Relaxed point defects in Cu2InGaTe4 (I-4)

Each is one defect in a periodic cell, named by the atoms that it adds and removes. Nearby atoms may have rearranged, and its site needn't be the most stable one. Unless it was free, the lattice is the bulk crystal's, which may come from another functional.

One Cu vacancy (Cu15Ga8In8Te32), relaxed in r2SCAN+rVV10:
63
Lattice="-12.1936 0 0 0 -12.1936 0 18.2904 18.2904 12.1995" pbc="T T T"
Ga -3.03 -9.187 0.023
Ga -9.164 -9.099 0.023
Cu 0.043 -6.153 0.047
Cu -6.091 -6.089 0.005
Ga -3.032 -3.051 0.011
Ga -9.162 -3.042 0.01
Cu -6.102 -0.003 0.005
Cu -0.043 0.062 0.048
Te 1.334 -7.799 1.538
Te -4.704 -7.692 1.463
Te -7.492 -4.497 1.47
Te -1.378 -4.518 1.473
Te -4.702 -1.595 1.471
Te 1.379 -1.573 1.472
Te -7.489 1.6 1.463
Te -1.333 1.707 1.539
In 3.003 -6.128 3.005
Cu -6.097 -3.046 3.049
In -3.002 0.036 3.005
Cu -6.097 3.051 3.048
In -3.015 -6.141 3.095
Cu 0 -3.045 3.051
In 3.017 0.048 3.095
Te -4.647 -4.441 4.628
Te 1.451 -4.439 4.635
Te -1.451 -1.654 4.636
Te 4.647 -1.652 4.629
Te -4.625 1.673 4.627
Te 1.342 1.713 4.562
Te -1.344 4.387 4.563
Te 4.625 4.428 4.627
Cu 2.987 3.005 6.049
Cu 3.054 -3.051 6.093
Cu -3.054 -3.043 6.093
Ga 0.043 0.018 6.079
Ga 6.102 0.018 6.09
Cu -2.99 3.094 6.051
Ga -0.043 6.082 6.078
Ga 6.091 6.083 6.09
Te 10.534 1.451 7.55
Te 1.66 4.651 7.549
Te 4.419 1.464 7.55
Te 7.774 4.638 7.55
Te 4.437 7.543 7.566
Te 10.519 7.555 7.568
Te 1.674 10.74 7.568
Te 7.757 10.751 7.565
In 6.096 3.052 9.15
In 12.193 3.052 9.138
Cu 3.047 6.086 9.147
Cu 9.146 12.208 9.147
Cu 9.132 6.1 9.152
In 6.097 9.148 9.161
In 12.193 9.147 9.15
Cu 3.06 12.195 9.152
Te 4.51 4.729 10.75
Te 10.588 4.71 10.734
Te 7.697 7.489 10.749
Te 13.786 7.473 10.731
Te 4.495 10.807 10.749
Te 10.6 10.822 10.732
Te 7.684 13.567 10.748
Te 13.798 13.586 10.734
